Relaxed crystal structures

SnGe2Si (R3m), relaxed in r2SCAN:
{"group": "R3m", "cell": {"a": 4.124, "c": 20.303}, "sites": [["Si", "3a", 0, 0, 0], ["Ge", "3a", 0, 0, 0.1177], ["Sn", "3a", 0, 0, 0.4997], ["Ge", "3a", 0, 0, 0.6305]]}

GeSi (P-3m1), relaxed in r2SCAN:
{"group": "P-3m1", "cell": {"a": 3.908, "c": 6.465}, "sites": [["Si", "2d", "1/3", "2/3", 0.0586], ["Ge", "2d", "1/3", "2/3", 0.4321]]}

GeSi (R-3m), relaxed in r2SCAN:
{"group": "R-3m", "cell": {"a": 3.926, "c": 19.247}, "sites": [["Si", "6c", 0, 0, 0.3139], ["Ge", "6c", 0, 0, 0.1891]]}

GeSi (R-3m), relaxed in r2SCAN:
{"group": "R-3m", "cell": {"a": 3.928, "c": 38.52}, "sites": [["Ge", "6c", 0, 0, 0.0318], ["Ge", "6c", 0, 0, 0.2793], ["Si", "6c", 0, 0, 0.2169], ["Si", "6c", 0, 0, 0.4693]]}

GeSi3 (P-3m1), relaxed in r2SCAN:
{"group": "P-3m1", "cell": {"a": 3.868, "c": 12.801}, "sites": [["Ge", "2d", "1/3", "2/3", 0.0348], ["Si", "2d", "1/3", "2/3", 0.223], ["Si", "2d", "1/3", "2/3", 0.7162], ["Si", "2d", "1/3", "2/3", 0.5307]]}

GeSi (P21), relaxed in r2SCAN:
{"group": "P2_1", "cell": {"a": 11.091, "b": 5.545, "c": 11.092, "beta": 90.01}, "sites": [["Ge", "2a", 0.001, 0, 0.3766], ["Ge", "2a", 0.1228, 0.2592, 0.9977], ["Ge", "2a", 0.127, 0.7594, 0.7496], ["Ge", "2a", 0.2469, 0.0002, 0.1263], ["Ge", "2a", 0.2489, 0.5079, 0.3783], ["Ge", "2a", 0.3729, 0.7484, 0.9979], ["Ge", "2a", 0.377, 0.2491, 0.254], ["Ge", "2a", 0.4969, 0.0078, 0.8716], ["Si", "2a", 0.0009, 0.5075, 0.1265], ["Si", "2a", 0.123, 0.7492, 0.2502], ["Si", "2a", 0.1269, 0.2495, 0.5018], ["Si", "2a", 0.2506, 0.5006, 0.8713], ["Si", "2a", 0.2528, 0.0082, 0.6233], ["Si", "2a", 0.373, 0.2593, 0.7458], ["Si", "2a", 0.3769, 0.7591, 0.5017], ["Si", "2a", 0.497, 0.501, 0.6215]]}
